Relaxed point defects in WBeSi10C12 (P-42m)

Each is one defect in a periodic cell, named by the atoms that it adds and removes. Nearby atoms may have rearranged, and its site needn't be the most stable one. Unless it was free, the lattice is the bulk crystal's, which may come from another functional.

One C vacancy (Be5C59Si50W5, charge +4), loosely relaxed in r2SCAN:
119
Lattice="-4.3623 -8.7246 0 -8.7246 4.3623 0 -4.3623 0 -13.2117" pbc="T T T"
W -8.71 -8.717 -13.174
Be -10.92 -6.552 -13.21
W -13.085 -4.334 -13.18
Be -15.27 -2.175 -13.199
Be -6.494 -2.224 -13.187
W -13.073 -0.01 -13.205
W -8.715 0.009 -13.205
Be -10.93 2.226 -13.177
C -9.844 -5.478 -12.053
C -7.611 -3.245 -12.053
C -9.812 -1.091 -12.054
C -14.19 -5.451 -12.031
C -16.327 -3.239 -12.032
C -11.96 -3.228 -12.042
C -14.195 -1.108 -12.046
C -5.456 -1.109 -12.033
C -11.962 1.115 -12.043
C -7.624 1.102 -12.037
Si -8.733 -6.537 -10.957
Si -10.904 -4.362 -10.96
Si -6.542 -4.361 -10.967
Si -13.086 -2.171 -10.959
Si -8.718 -2.184 -10.961
Si -10.898 0.007 -10.956
Si -13.072 2.176 -10.951
Si -15.266 -4.352 -10.943
Si -6.539 -0.003 -10.946
Si -8.724 2.188 -10.943
C -11.99 -5.451 -9.868
C -7.633 -5.451 -9.874
C -14.173 -3.262 -9.866
C -9.815 -3.268 -9.875
C -5.453 -3.271 -9.873
C -11.986 -1.089 -9.872
C -7.634 -1.094 -9.869
C -9.813 1.097 -9.866
C -5.457 1.097 -9.868
C -11.99 3.272 -9.865
Si -10.906 -6.54 -8.784
Si -6.544 -6.54 -8.796
Si -13.086 -4.361 -8.787
Si -8.731 -4.366 -8.792
Si -10.901 -2.178 -8.789
Si -6.544 -2.187 -8.796
Si -13.082 0.002 -8.798
Si -8.727 -0.003 -8.785
Si -4.363 0.001 -8.794
Si -10.899 2.187 -8.785
C -7.635 -7.632 -7.703
C -9.815 -5.455 -7.695
C -5.45 -5.453 -7.703
C -11.99 -3.28 -7.699
C -7.644 -3.272 -7.7
C -9.814 -1.091 -7.699
C -5.456 -1.09 -7.702
C -11.987 1.089 -7.699
C -7.638 1.1 -7.696
C -9.815 3.277 -7.694
Si -6.529 -4.34 -6.65
Si -8.724 -6.55 -6.641
Si -15.273 -4.357 -6.641
Si -10.904 -4.366 -6.61
Si -13.052 -2.161 -6.645
Si -8.738 -2.187 -6.616
Si -4.38 -2.208 -6.65
Si -10.895 0.001 -6.617
Si -6.582 -0.025 -6.644
Si -8.731 2.185 -6.61
C -11.999 -5.455 -5.518
C -7.657 -5.456 -5.519
C -14.181 -3.291 -5.52
C -9.819 -3.276 -5.519
C -5.455 -3.275 -5.524
C -11.99 -1.091 -5.525
C -7.643 -1.097 -5.523
C -3.256 -1.09 -5.519
C -9.817 1.09 -5.52
C -5.452 1.106 -5.52
Si -6.34 -6.339 -4.643
Si -4.572 -0.21 -4.641
Si -4.33 -4.344 -4.457
Si -6.582 -2.212 -4.456
Si -13.068 -4.364 -4.43
Si -8.735 -4.342 -4.43
Si -10.901 -2.179 -4.436
Si -8.738 -0.009 -4.438
Si -10.905 2.154 -4.432
Si -6.569 2.178 -4.432
C -9.846 -5.438 -3.362
C -12.005 -3.261 -3.351
C -7.631 1.079 -3.358
C -9.802 3.245 -3.364
C -5.458 -5.453 -3.339
C -7.644 -3.274 -3.339
C -3.266 -3.281 -3.341
C -9.819 -1.097 -3.344
C -5.459 -1.104 -3.338
Si -4.356 -6.548 -2.251
Si -6.558 -4.35 -2.252
Si -4.365 -2.218 -2.258
Si -6.57 -0.008 -2.261
Si -10.942 -4.319 -2.231
Si -8.73 -2.173 -2.243
Si -10.9 -0.017 -2.242
Si -8.69 2.137 -2.234
Si -8.99 -6.295 -1.996
Si -1.936 -0.269 -1.993
C -5.486 -7.6 -1.172
C -7.602 -5.483 -1.171
C -3.26 -5.483 -1.171
C -9.832 -3.252 -1.162
C -5.482 -3.258 -1.183
C -7.605 -1.116 -1.179
C -3.267 -1.145 -1.183
C -9.824 1.098 -1.169
C -5.506 1.099 -1.183
C -7.623 3.263 -1.166
W -4.367 -4.364 0
Be -6.539 -2.179 -0.02

One C vacancy (Be5C59Si50W5, charge +2), loosely relaxed in r2SCAN:
119
Lattice="-4.3623 -8.7246 0 -8.7246 4.3623 0 -4.3623 0 -13.2117" pbc="T T T"
Be -10.908 -6.567 -13.197
Be -10.922 2.185 -13.201
W -17.361 -4.267 -13.132
C -9.813 -5.507 -12.051
C -7.601 -3.242 -12.059
C -14.198 -1.123 -12.076
C -5.41 -1.038 -12.091
C -14.229 -5.451 -12.05
C -11.969 -3.272 -12.049
C -9.837 -1.114 -12.049
C -11.964 1.12 -12.037
C -7.631 1.123 -12.044
Si -10.899 -4.374 -10.956
Si -6.539 -4.364 -10.985
Si -13.081 -2.186 -10.978
Si -8.723 -2.182 -10.973
Si -10.903 -0.007 -10.962
Si -6.563 0.018 -10.975
Si -13.077 2.174 -10.975
Si -8.739 2.182 -10.952
Si -8.755 -6.543 -10.908
Si -15.265 -4.396 -10.907
C -11.999 -5.459 -9.873
C -7.614 -5.475 -9.889
C -14.198 -3.257 -9.887
C -9.81 -3.277 -9.88
C -5.458 -3.268 -9.893
C -12 -1.1 -9.881
C -7.625 -1.097 -9.887
C -9.824 1.091 -9.87
C -5.459 1.071 -9.859
C -12.02 3.269 -9.858
Si -10.917 -6.541 -8.767
Si -6.543 -6.544 -8.766
Si -13.091 -4.369 -8.78
Si -8.729 -4.367 -8.784
Si -10.907 -2.186 -8.787
Si -6.543 -2.185 -8.786
Si -13.088 -0.003 -8.789
Si -8.723 -0.004 -8.785
Si -4.374 -0.01 -8.753
Si -10.904 2.17 -8.768
C -7.638 -7.637 -7.692
C -9.815 -5.457 -7.699
C -5.455 -5.452 -7.699
C -12.002 -3.273 -7.705
C -7.632 -3.28 -7.705
C -9.814 -1.097 -7.704
C -5.46 -1.102 -7.687
C -12.003 1.085 -7.698
C -7.636 1.083 -7.695
C -9.82 3.271 -7.698
Si -8.728 -6.547 -6.6
Si -10.91 -4.365 -6.61
Si -6.546 -4.366 -6.604
Si -13.089 -2.182 -6.609
Si -8.724 -2.187 -6.611
Si -4.367 -2.191 -6.6
Si -10.906 -0.006 -6.611
Si -6.546 -0.007 -6.599
Si -2.185 -0.003 -6.602
Si -8.727 2.178 -6.606
C -11.997 -5.456 -5.522
C -7.637 -5.457 -5.514
C -14.181 -3.273 -5.521
C -9.817 -3.276 -5.522
C -5.456 -3.281 -5.512
C -11.998 -1.094 -5.522
C -7.637 -1.096 -5.516
C -3.275 -1.096 -5.516
C -9.818 1.088 -5.521
C -5.455 1.087 -5.514
Si -6.547 -6.55 -4.431
Si -13.09 -4.366 -4.442
Si -8.729 -4.367 -4.431
Si -4.363 -4.371 -4.431
Si -10.904 -2.182 -4.443
Si -6.544 -2.185 -4.43
Si -8.725 0.002 -4.435
Si -4.363 -0.004 -4.427
Si -10.908 2.178 -4.435
Si -6.547 2.179 -4.432
C -11.995 -3.272 -3.354
C -7.629 -7.635 -3.331
C -9.826 -5.459 -3.333
C -5.457 -5.469 -3.334
C -7.632 -3.279 -3.337
C -3.274 -3.273 -3.34
C -9.817 -1.095 -3.348
C -5.459 -1.094 -3.338
C -7.637 1.1 -3.337
C -9.817 3.272 -3.342
Si -4.356 -6.559 -2.264
Si -10.919 -4.358 -2.263
Si -8.717 -2.177 -2.266
Si -4.365 -2.181 -2.25
Si -10.898 0.005 -2.268
Si -6.546 0.005 -2.254
Si -8.737 2.188 -2.251
Si -8.729 -6.55 -2.246
Si -6.542 -4.372 -2.246
Si -2.182 -0.014 -2.246
C -7.606 -5.491 -1.156
C -3.246 -5.494 -1.167
C -9.85 -3.251 -1.167
C -5.467 -3.263 -1.166
C -7.615 -1.113 -1.169
C -3.254 -1.111 -1.165
C -9.833 1.111 -1.168
C -5.497 1.125 -1.16
C -5.434 -7.664 -1.141
C -7.667 3.295 -1.14
Be -10.687 -1.97 -0.201
W -8.718 -4.364 -0.005
W -4.353 -4.36 -0.002
Be -6.537 -2.182 -0.006
Be -2.189 -2.182 -0.034
W -8.699 0.021 -0.009
W -4.373 0.003 -0.006

One C vacancy (Be5C59Si50W5, charge +3, atomic moments summing to 0.4 μB), loosely relaxed in r2SCAN:
119
Lattice="-4.3623 -8.7246 0 -8.7246 4.3623 0 -4.3623 0 -13.2117" pbc="T T T"
W -8.722 -8.717 -13.194
W -13.082 -4.351 -13.197
Be -15.269 -2.178 -13.202
Be -6.502 -2.215 -13.193
W -13.077 -0.006 -13.205
W -8.72 0.003 -13.208
Be -10.926 2.219 -13.185
C -9.843 -5.478 -12.051
C -14.195 -5.457 -12.035
C -16.336 -3.247 -12.039
C -11.968 -3.239 -12.045
C -7.611 -3.245 -12.05
C -14.197 -1.11 -12.045
C -9.82 -1.097 -12.049
C -5.46 -1.111 -12.036
C -11.964 1.115 -12.043
C -7.624 1.102 -12.041
Si -8.731 -6.539 -10.959
Si -10.905 -4.363 -10.961
Si -6.542 -4.362 -10.965
Si -13.088 -2.175 -10.959
Si -8.72 -2.185 -10.958
Si -10.903 0.005 -10.956
Si -13.077 2.177 -10.952
Si -15.268 -4.356 -10.948
Si -6.54 -0.004 -10.949
Si -8.727 2.187 -10.947
C -11.992 -5.454 -9.869
C -7.632 -5.453 -9.874
C -14.177 -3.265 -9.868
C -9.817 -3.269 -9.873
C -5.454 -3.271 -9.87
C -11.989 -1.092 -9.871
C -7.633 -1.095 -9.868
C -9.816 1.095 -9.868
C -5.457 1.096 -9.87
C -11.992 3.27 -9.866
Si -10.906 -6.541 -8.783
Si -6.544 -6.541 -8.792
Si -13.087 -4.362 -8.787
Si -8.727 -4.364 -8.791
Si -10.903 -2.18 -8.786
Si -6.542 -2.184 -8.789
Si -13.085 0 -8.792
Si -8.727 -0.002 -8.785
Si -4.364 0.001 -8.792
Si -10.903 2.184 -8.782
C -7.635 -7.633 -7.701
C -9.814 -5.452 -7.697
C -5.453 -5.453 -7.698
C -11.995 -3.278 -7.698
C -7.64 -3.273 -7.697
C -9.815 -1.091 -7.699
C -5.453 -1.09 -7.697
C -11.992 1.089 -7.696
C -7.636 1.096 -7.696
C -9.815 3.274 -7.695
Si -8.725 -6.546 -6.635
Si -15.27 -4.36 -6.634
Si -10.904 -4.364 -6.612
Si -6.533 -4.348 -6.635
Si -13.065 -2.168 -6.633
Si -8.732 -2.182 -6.615
Si -4.375 -2.199 -6.634
Si -10.9 -0.002 -6.615
Si -6.567 -0.016 -6.632
Si -8.728 2.182 -6.611
C -11.998 -5.453 -5.522
C -7.655 -5.455 -5.517
C -14.182 -3.29 -5.518
C -9.817 -3.273 -5.523
C -5.454 -3.274 -5.521
C -11.996 -1.093 -5.523
C -7.637 -1.092 -5.522
C -3.256 -1.091 -5.518
C -9.816 1.088 -5.523
C -5.451 1.106 -5.518
Si -6.411 -6.409 -4.573
Si -4.5 -0.139 -4.571
Si -4.342 -4.353 -4.451
Si -6.567 -2.198 -4.452
Si -13.068 -4.366 -4.432
Si -8.734 -4.342 -4.433
Si -10.901 -2.179 -4.437
Si -8.734 -0.007 -4.437
Si -10.903 2.156 -4.436
Si -6.565 2.181 -4.436
C -9.838 -5.44 -3.362
C -7.631 1.086 -3.355
C -9.806 3.251 -3.363
C -5.46 -5.456 -3.338
C -12 -3.264 -3.35
C -7.637 -3.27 -3.343
C -3.268 -3.279 -3.343
C -9.819 -1.096 -3.344
C -5.455 -1.097 -3.336
Si -4.354 -6.545 -2.251
Si -6.551 -4.35 -2.252
Si -4.365 -2.211 -2.256
Si -6.566 -0.005 -2.258
Si -10.93 -4.333 -2.234
Si -8.728 -2.175 -2.246
Si -10.901 -0.012 -2.244
Si -8.703 2.15 -2.236
Si -8.913 -6.364 -2.073
Si -2.004 -0.192 -2.069
C -5.489 -7.596 -1.181
C -7.597 -5.486 -1.181
C -3.257 -5.479 -1.171
C -9.831 -3.252 -1.164
C -5.479 -3.254 -1.178
C -7.608 -1.114 -1.176
C -3.261 -1.133 -1.188
C -9.828 1.103 -1.169
C -5.492 1.104 -1.188
C -7.62 3.259 -1.166
Be -6.553 -6.55 0
W -4.364 -4.364 0.001
Be -6.543 -2.181 -0.015

One C vacancy (Be5C59Si50W5, charge +1, atomic moments summing to 0.7 μB), loosely relaxed in r2SCAN:
119
Lattice="-4.3623 -8.7246 0 -8.7246 4.3623 0 -4.3623 0 -13.2117" pbc="T T T"
Be -10.894 -6.563 -13.206
Be -10.914 2.194 -13.209
W -8.65 -8.649 -13.047
C -14.191 -5.478 -12.054
C -9.841 -5.469 -12.057
C -7.613 -3.246 -12.052
C -14.203 -1.121 -12.076
C -5.451 -1.087 -12.05
C -11.975 -3.26 -12.05
C -9.838 -1.115 -12.046
C -11.963 1.118 -12.037
C -7.62 1.112 -12.046
Si -8.766 -6.568 -10.979
Si -15.29 -4.405 -10.977
Si -10.909 -4.363 -10.959
Si -6.55 -4.37 -10.985
Si -13.091 -2.188 -10.981
Si -8.729 -2.184 -10.968
Si -10.903 -0.008 -10.964
Si -6.567 -0.002 -10.967
Si -13.09 2.162 -10.967
Si -8.726 2.174 -10.958
C -11.998 -5.46 -9.873
C -7.631 -5.489 -9.907
C -14.212 -3.27 -9.906
C -9.818 -3.276 -9.875
C -5.466 -3.283 -9.882
C -12.004 -1.101 -9.88
C -7.637 -1.102 -9.874
C -9.821 1.088 -9.869
C -5.468 1.07 -9.864
C -12.018 3.257 -9.863
Si -6.553 -6.553 -8.786
Si -10.913 -6.543 -8.774
Si -13.102 -4.37 -8.795
Si -8.733 -4.378 -8.796
Si -10.911 -2.186 -8.786
Si -6.548 -2.191 -8.784
Si -13.092 -0.009 -8.787
Si -8.727 -0.006 -8.781
Si -4.373 -0.01 -8.769
Si -10.905 2.172 -8.775
C -7.64 -7.64 -7.695
C -9.816 -5.459 -7.699
C -5.461 -5.461 -7.704
C -12.009 -3.275 -7.709
C -7.637 -3.288 -7.706
C -9.819 -1.096 -7.699
C -5.459 -1.102 -7.692
C -12.003 1.084 -7.698
C -7.635 1.084 -7.694
C -9.821 3.27 -7.699
Si -8.726 -6.548 -6.602
Si -10.912 -4.365 -6.613
Si -6.547 -4.371 -6.607
Si -13.092 -2.185 -6.61
Si -8.727 -2.188 -6.612
Si -4.364 -2.187 -6.602
Si -10.907 -0.003 -6.607
Si -6.543 -0.004 -6.601
Si -2.184 -0.002 -6.604
Si -8.725 2.181 -6.607
C -11.997 -5.454 -5.521
C -7.635 -5.459 -5.515
C -14.179 -3.274 -5.518
C -9.818 -3.276 -5.524
C -5.455 -3.279 -5.518
C -11.999 -1.093 -5.523
C -7.636 -1.095 -5.518
C -3.271 -1.094 -5.515
C -9.817 1.093 -5.519
C -5.452 1.088 -5.512
Si -6.541 -6.548 -4.425
Si -13.086 -4.362 -4.43
Si -8.728 -4.367 -4.432
Si -4.362 -4.367 -4.43
Si -10.906 -2.182 -4.438
Si -6.541 -2.183 -4.433
Si -8.722 0.008 -4.431
Si -4.355 0 -4.422
Si -10.901 2.186 -4.426
Si -6.543 2.184 -4.428
C -7.62 -7.635 -3.325
C -9.819 -5.453 -3.336
C -5.449 -5.461 -3.337
C -11.991 -3.268 -3.346
C -7.63 -3.276 -3.344
C -3.271 -3.267 -3.341
C -9.815 -1.09 -3.35
C -5.455 -1.092 -3.342
C -7.634 1.107 -3.332
C -9.811 3.277 -3.333
Si -6.54 -4.369 -2.251
Si -8.713 -2.174 -2.266
Si -10.894 0.012 -2.263
Si -6.541 0.009 -2.255
Si -4.358 -6.555 -2.245
Si -8.725 -6.546 -2.248
Si -10.914 -4.361 -2.246
Si -4.361 -2.176 -2.248
Si -2.157 0.002 -2.219
Si -8.719 2.211 -2.226
C -7.603 -5.485 -1.166
C -3.239 -5.479 -1.169
C -5.471 -3.253 -1.172
C -9.838 -3.244 -1.17
C -7.612 -1.107 -1.173
C -3.25 -1.11 -1.161
C -9.829 1.116 -1.164
C -5.486 1.122 -1.166
C -5.41 -7.642 -1.129
C -7.641 3.314 -1.129
Be -10.693 -1.973 -0.204
W -8.715 -4.368 -0.007
W -4.361 -4.357 -0.006
Be -6.54 -2.179 -0.006
Be -2.192 -2.187 -0.022
W -8.7 0.022 -0.007
W -4.37 0.002 -0.004

One Be vacancy (Be4C60Si50W5, charge -2), loosely relaxed in r2SCAN:
119
Lattice="-4.3623 -8.7246 0 -8.7246 4.3623 0 -4.3623 0 -13.2117" pbc="T T T"
W -17.438 -4.358 -13.21
Be -6.542 -2.178 -13.201
Be -10.905 2.178 -13.201
C -14.204 -5.482 -12.043
C -9.854 -5.493 -12.045
C -16.44 -3.353 -11.963
C -11.956 -3.23 -12.045
C -7.606 -3.241 -12.042
C -9.834 -1.103 -12.035
C -5.491 -1.132 -12.037
C -14.094 -1.009 -11.964
C -11.958 1.133 -12.038
C -7.614 1.105 -12.034
Si -8.738 -6.549 -10.975
Si -15.271 -4.371 -10.974
Si -10.905 -4.361 -10.979
Si -6.54 -4.353 -10.974
Si -13.073 -2.175 -10.976
Si -8.722 -2.183 -10.97
Si -10.913 0.012 -10.965
Si -6.535 -0.011 -10.964
Si -13.086 2.181 -10.963
Si -8.728 2.184 -10.97
C -11.995 -5.453 -9.867
C -7.636 -5.454 -9.875
C -14.176 -3.269 -9.876
C -9.816 -3.27 -9.866
C -5.458 -3.264 -9.851
C -11.984 -1.093 -9.854
C -7.636 -1.093 -9.859
C -9.812 1.093 -9.86
C -5.466 1.094 -9.853
C -11.991 3.264 -9.851
Si -10.911 -6.543 -8.782
Si -6.543 -6.543 -8.797
Si -13.088 -4.36 -8.79
Si -8.723 -4.364 -8.789
Si -10.901 -2.18 -8.782
Si -6.543 -2.179 -8.78
Si -13.086 -0.001 -8.786
Si -8.725 0 -8.782
Si -4.362 0.001 -8.786
Si -10.906 2.179 -8.78
C -7.633 -7.63 -7.697
C -9.817 -5.45 -7.695
C -5.453 -5.456 -7.696
C -11.995 -3.272 -7.694
C -7.636 -3.272 -7.691
C -9.812 -1.092 -7.687
C -5.454 -1.087 -7.69
C -11.994 1.087 -7.689
C -7.638 1.092 -7.688
C -9.814 3.273 -7.693
Si -6.543 -8.721 -6.611
Si -8.726 -6.542 -6.611
Si -10.906 -4.361 -6.605
Si -6.543 -4.364 -6.61
Si -13.086 -2.182 -6.607
Si -8.725 -2.182 -6.602
Si -4.36 -2.181 -6.609
Si -10.905 -0.003 -6.602
Si -6.545 0.001 -6.606
Si -8.726 2.183 -6.604
C -11.997 -5.452 -5.519
C -7.637 -5.454 -5.526
C -14.177 -3.272 -5.521
C -9.817 -3.271 -5.516
C -5.45 -3.272 -5.526
C -11.995 -1.094 -5.518
C -7.634 -1.09 -5.519
C -3.271 -1.087 -5.526
C -9.815 1.092 -5.518
C -5.453 1.09 -5.525
Si -6.545 -6.542 -4.433
Si -13.085 -4.36 -4.423
Si -8.724 -4.363 -4.427
Si -4.362 -4.363 -4.428
Si -10.906 -2.182 -4.416
Si -6.539 -2.183 -4.433
Si -8.727 -0.002 -4.422
Si -4.362 0.001 -4.432
Si -10.907 2.186 -4.431
Si -6.542 2.178 -4.43
C -7.631 -7.636 -3.354
C -9.818 -5.465 -3.359
C -5.461 -5.458 -3.363
C -7.625 -3.266 -3.363
C -3.27 -3.259 -3.36
C -5.455 -1.088 -3.354
C -11.995 -3.273 -3.337
C -9.817 -1.09 -3.338
C -7.633 1.093 -3.347
C -9.817 3.27 -3.347
Si -6.543 -4.362 -2.25
Si -8.712 -6.535 -2.249
Si -4.373 -6.54 -2.239
Si -10.899 -4.375 -2.237
Si -8.714 -2.184 -2.239
Si -4.374 -2.189 -2.249
Si -10.912 0.013 -2.238
Si -6.545 -0.003 -2.243
Si -2.178 0.004 -2.243
Si -8.725 2.181 -2.235
C -3.354 -5.372 -1.25
C -9.731 -3.352 -1.25
C -5.483 -7.606 -1.171
C -7.592 -5.492 -1.176
C -5.493 -3.233 -1.176
C -7.603 -1.118 -1.171
C -3.259 -1.11 -1.179
C -9.856 1.13 -1.169
C -5.465 1.11 -1.179
C -7.593 3.232 -1.169
Be -6.546 -6.543 -0.013
W -8.726 -4.35 -0.003
W -4.358 -4.372 -0.002
Be -6.538 -2.182 -0.013
W -8.734 -0.003 0.001
W -4.362 0 -0.001

One Si vacancy (Be5C60Si49W5, charge -4), loosely relaxed in r2SCAN:
119
Lattice="-4.3623 -8.7246 0 -8.7246 4.3623 0 -4.3623 0 -13.2117" pbc="T T T"
W -8.754 -8.695 -13.167
W -8.693 -4.391 -13.166
Be -6.541 -2.182 -13.154
W -13.09 0.008 -13.2
W -8.72 -0.008 -13.2
C -9.997 -5.314 -12.256
C -16.177 -3.41 -12.255
C -14.169 -5.493 -12.035
C -12.002 -3.231 -12.034
C -7.611 -3.223 -11.99
C -14.198 -1.09 -12.044
C -9.84 -1.118 -12.028
C -5.473 -1.139 -11.989
C -11.969 1.117 -12.029
C -7.612 1.09 -12.045
Si -10.897 -4.378 -10.978
Si -15.275 -4.347 -10.979
Si -13.107 -2.172 -10.961
Si -10.905 -0.001 -10.96
Si -8.703 2.171 -10.962
Si -6.577 -4.367 -10.915
Si -8.733 -2.201 -10.939
Si -6.508 0.004 -10.916
Si -13.078 2.2 -10.939
C -11.993 -5.46 -9.862
C -14.18 -3.266 -9.862
C -9.833 -3.286 -9.857
C -5.424 -3.255 -9.853
C -11.998 -1.092 -9.858
C -7.66 -1.109 -9.854
C -9.811 1.09 -9.858
C -11.978 3.285 -9.858
C -7.546 -5.376 -9.794
C -5.541 1.011 -9.793
Si -10.873 -6.578 -8.815
Si -6.576 -6.509 -8.815
Si -13.087 -4.363 -8.795
Si -8.694 -4.406 -8.819
Si -10.907 -2.194 -8.783
Si -6.542 -2.182 -8.776
Si -13.093 0.002 -8.773
Si -8.716 -0.005 -8.774
Si -4.391 0.043 -8.82
Si -10.904 2.192 -8.785
C -7.631 -7.63 -7.693
C -9.816 -5.457 -7.694
C -5.43 -5.463 -7.669
C -11.998 -3.278 -7.686
C -7.643 -3.26 -7.673
C -9.822 -1.094 -7.685
C -5.44 -1.102 -7.676
C -11.987 1.092 -7.685
C -7.654 1.099 -7.673
C -9.813 3.275 -7.688
Si -6.55 -8.715 -6.617
Si -8.724 -6.544 -6.626
Si -10.898 -4.374 -6.617
Si -6.541 -4.363 -6.616
Si -13.082 -2.182 -6.6
Si -8.72 -2.182 -6.604
Si -4.363 -2.18 -6.606
Si -10.905 -0.002 -6.601
Si -6.543 0 -6.619
Si -8.728 2.178 -6.605
C -12 -5.455 -5.52
C -7.634 -5.455 -5.523
C -14.176 -3.275 -5.514
C -9.817 -3.274 -5.518
C -5.445 -3.275 -5.515
C -11.988 -1.095 -5.507
C -7.634 -1.085 -5.514
C -3.267 -1.091 -5.518
C -9.821 1.092 -5.51
C -5.453 1.091 -5.524
Si -6.543 -6.539 -4.43
Si -13.086 -4.367 -4.427
Si -8.722 -4.365 -4.433
Si -4.362 -4.363 -4.423
Si -10.903 -2.189 -4.421
Si -6.537 -2.181 -4.433
Si -8.723 0.001 -4.427
Si -4.363 0.002 -4.435
Si -10.908 2.181 -4.423
Si -6.546 2.179 -4.435
C -7.636 -7.634 -3.355
C -9.82 -5.457 -3.36
C -5.454 -5.449 -3.355
C -11.994 -3.281 -3.354
C -7.628 -3.269 -3.36
C -5.449 -1.089 -3.351
C -3.265 -3.27 -3.347
C -9.81 -1.092 -3.35
C -7.635 1.092 -3.348
C -9.822 3.269 -3.349
Si -8.733 -6.543 -2.258
Si -8.712 -2.183 -2.255
Si -4.362 -6.545 -2.244
Si -10.912 -4.377 -2.232
Si -6.534 -4.35 -2.234
Si -4.363 -2.191 -2.233
Si -10.914 -0.014 -2.234
Si -6.542 0 -2.245
Si -2.171 0.014 -2.236
Si -8.724 2.192 -2.233
C -5.484 -7.581 -1.209
C -7.64 -5.469 -1.206
C -3.241 -5.508 -1.208
C -9.806 -3.257 -1.204
C -5.468 -3.247 -1.187
C -7.617 -1.106 -1.18
C -3.24 -1.11 -1.169
C -9.845 1.111 -1.168
C -5.466 1.106 -1.182
C -7.618 3.247 -1.186
Be -6.538 -6.531 -0.041
W -8.722 -4.363 0
Be -10.907 -2.197 -0.041
Be -6.537 -2.202 -0.011
Be -6.547 2.201 -0.013

One Si vacancy (Be5C60Si49W5, charge -3, atomic moments summing to 0.5 μB), loosely relaxed in r2SCAN:
119
Lattice="-4.3623 -8.7246 0 -8.7246 4.3623 0 -4.3623 0 -13.2117" pbc="T T T"
W -8.749 -8.703 -13.18
W -8.699 -4.385 -13.18
Be -6.541 -2.182 -13.155
W -13.092 0.003 -13.204
W -8.716 -0.004 -13.204
C -9.981 -5.315 -12.248
C -16.193 -3.41 -12.247
C -14.169 -5.496 -12.038
C -12.002 -3.229 -12.038
C -7.613 -3.224 -11.993
C -14.21 -1.097 -12.044
C -9.836 -1.114 -12.033
C -5.471 -1.139 -11.992
C -11.974 1.114 -12.033
C -7.599 1.095 -12.044
Si -15.278 -4.359 -10.987
Si -10.895 -4.367 -10.987
Si -13.108 -2.174 -10.966
Si -10.905 -0.001 -10.963
Si -8.702 2.172 -10.967
Si -6.576 -4.367 -10.944
Si -8.725 -2.189 -10.944
Si -6.508 0.004 -10.943
Si -13.086 2.188 -10.943
C -11.988 -5.454 -9.867
C -14.185 -3.272 -9.867
C -9.829 -3.276 -9.859
C -12 -1.093 -9.862
C -9.811 1.091 -9.863
C -11.982 3.275 -9.859
C -7.552 -5.376 -9.763
C -5.44 -3.271 -9.849
C -7.645 -1.094 -9.849
C -5.532 1.013 -9.765
Si -10.885 -6.548 -8.795
Si -6.562 -6.541 -8.793
Si -13.086 -4.363 -8.795
Si -8.723 -4.384 -8.794
Si -10.909 -2.188 -8.784
Si -6.542 -2.181 -8.775
Si -13.091 -0.002 -8.774
Si -8.719 0 -8.776
Si -4.363 0.021 -8.796
Si -10.901 2.187 -8.785
C -7.629 -7.637 -7.682
C -9.82 -5.451 -7.683
C -5.439 -5.462 -7.675
C -12 -3.275 -7.689
C -7.64 -3.263 -7.678
C -9.82 -1.092 -7.688
C -5.443 -1.1 -7.679
C -11.989 1.09 -7.688
C -7.647 1.098 -7.678
C -9.812 3.274 -7.69
Si -6.544 -8.722 -6.606
Si -8.725 -6.543 -6.613
Si -10.906 -4.367 -6.608
Si -6.542 -4.364 -6.61
Si -13.084 -2.184 -6.598
Si -8.724 -2.181 -6.603
Si -4.36 -2.182 -6.604
Si -10.905 -0.001 -6.602
Si -6.543 0.001 -6.614
Si -8.727 2.181 -6.604
C -12.001 -5.455 -5.519
C -7.634 -5.454 -5.522
C -14.175 -3.275 -5.513
C -9.818 -3.272 -5.519
C -5.447 -3.273 -5.518
C -11.991 -1.093 -5.512
C -7.634 -1.087 -5.518
C -3.268 -1.093 -5.517
C -9.818 1.092 -5.514
C -5.454 1.09 -5.523
Si -6.541 -6.539 -4.428
Si -13.085 -4.366 -4.423
Si -8.723 -4.363 -4.432
Si -4.362 -4.362 -4.424
Si -10.905 -2.187 -4.422
Si -6.539 -2.181 -4.433
Si -8.724 0.001 -4.428
Si -4.362 0.001 -4.433
Si -10.906 2.181 -4.422
Si -6.546 2.18 -4.433
C -7.636 -7.634 -3.355
C -9.819 -5.457 -3.36
C -5.455 -5.448 -3.356
C -11.992 -3.279 -3.354
C -7.629 -3.268 -3.36
C -9.811 -1.091 -3.351
C -5.45 -1.09 -3.351
C -3.264 -3.269 -3.347
C -7.635 1.091 -3.349
C -9.822 3.267 -3.348
Si -8.731 -6.543 -2.259
Si -8.715 -2.182 -2.257
Si -4.362 -6.544 -2.247
Si -10.91 -4.376 -2.235
Si -6.536 -4.35 -2.237
Si -4.364 -2.191 -2.237
Si -10.914 -0.015 -2.237
Si -6.542 0 -2.248
Si -2.171 0.015 -2.239
Si -8.722 2.191 -2.236
C -5.48 -7.582 -1.209
C -7.638 -5.468 -1.205
C -3.243 -5.506 -1.208
C -9.807 -3.258 -1.203
C -5.473 -3.243 -1.19
C -7.618 -1.104 -1.179
C -3.242 -1.111 -1.168
C -9.842 1.11 -1.166
C -5.465 1.104 -1.181
C -7.612 3.242 -1.188
Be -6.527 -6.525 -0.044
W -8.722 -4.363 -0.003
Be -10.918 -2.202 -0.043
Be -6.537 -2.2 -0.014
Be -6.546 2.198 -0.014
